Relaxed crystal structures

Ba3DyRu2O9 (P63/mmc), relaxed in r2SCAN:
{"group": "P6_3/mmc", "cell": {"a": 5.91, "c": 14.48}, "sites": [["Ba", "2b", 0, 0, 0.25], ["Ba", "4f", "1/3", "2/3", 0.0981], ["Dy", "2a", 0, 0, 0], ["Ru", "4f", "1/3", "2/3", 0.6617], ["O", "6h", 0.5112, 0.0224, 0.25], ["O", "12k", 0.1756, 0.3512, 0.5888]]}

Ba3TiIr2O9 (P63/mmc), relaxed in r2SCAN:
{"group": "P6_3/mmc", "cell": {"a": 5.71, "c": 14.235}, "sites": [["Ba", "2b", 0, 0, 0.25], ["Ba", "4f", "1/3", "2/3", 0.0892], ["Ti", "2a", 0, 0, 0], ["Ir", "4f", "1/3", "2/3", 0.6569], ["O", "6h", 0.5125, 0.025, 0.25], ["O", "12k", 0.1643, 0.3286, 0.5784]]}

Ba3Pt2TiO9 (P63/mmc), relaxed in r2SCAN:
{"group": "P6_3/mmc", "cell": {"a": 5.717, "c": 14.404}, "sites": [["Ba", "2b", 0, 0, 0.25], ["Ba", "4f", "1/3", "2/3", 0.0865], ["Ti", "2a", 0, 0, 0], ["Pt", "4f", "1/3", "2/3", 0.6553], ["O", "6h", 0.5152, 0.0304, 0.25], ["O", "12k", 0.163, 0.326, 0.5777]]}

Ba3PdRu2O9 (P63/mmc), relaxed in r2SCAN:
{"group": "P6_3/mmc", "cell": {"a": 5.835, "c": 14.357}, "sites": [["Ba", "2b", 0, 0, 0.25], ["Ba", "4f", "1/3", "2/3", 0.0881], ["Pd", "2a", 0, 0, 0], ["Ru", "4f", "1/3", "2/3", 0.6574], ["O", "6h", 0.5152, 0.0304, 0.25], ["O", "12k", 0.175, 0.35, 0.5856]]}

Ba3CeIr2O9 (P63/mmc), relaxed in r2SCAN:
{"group": "P6_3/mmc", "cell": {"a": 5.911, "c": 14.666}, "sites": [["Ba", "2b", 0, 0, 0.25], ["Ba", "4f", "1/3", "2/3", 0.1006], ["Ce", "2a", 0, 0, 0], ["Ir", "4f", "1/3", "2/3", 0.6666], ["O", "6h", 0.5061, 0.0122, 0.25], ["O", "12k", 0.1756, 0.3512, 0.5883]]}

Ba3SnIr2O9 (P63/mmc), relaxed in r2SCAN:
{"group": "P6_3/mmc", "cell": {"a": 5.792, "c": 14.256}, "sites": [["Ba", "2b", 0, 0, 0.25], ["Ba", "4f", "1/3", "2/3", 0.0906], ["Sn", "2a", 0, 0, 0], ["Ir", "4f", "1/3", "2/3", 0.664], ["O", "6h", 0.5066, 0.0132, 0.25], ["O", "12k", 0.1684, 0.3368, 0.5815]]}

Ba3Pt2ZrO9 (P63/mmc), relaxed in r2SCAN:
{"group": "P6_3/mmc", "cell": {"a": 5.809, "c": 14.701}, "sites": [["Ba", "2b", 0, 0, 0.25], ["Ba", "4f", "1/3", "2/3", 0.0908], ["Zr", "2a", 0, 0, 0], ["Pt", "4f", "1/3", "2/3", 0.6575], ["O", "6h", 0.516, 0.032, 0.25], ["O", "12k", 0.1686, 0.3372, 0.5805]]}

Ba3CdRu2O9 (P63/mmc), relaxed in r2SCAN:
{"group": "P6_3/mmc", "cell": {"a": 5.888, "c": 14.551}, "sites": [["Ba", "2b", 0, 0, 0.25], ["Ba", "4f", "1/3", "2/3", 0.0928], ["Cd", "2a", 0, 0, 0], ["Ru", "4f", "1/3", "2/3", 0.6582], ["O", "6h", 0.5159, 0.0318, 0.25], ["O", "12k", 0.1766, 0.3532, 0.5893]]}
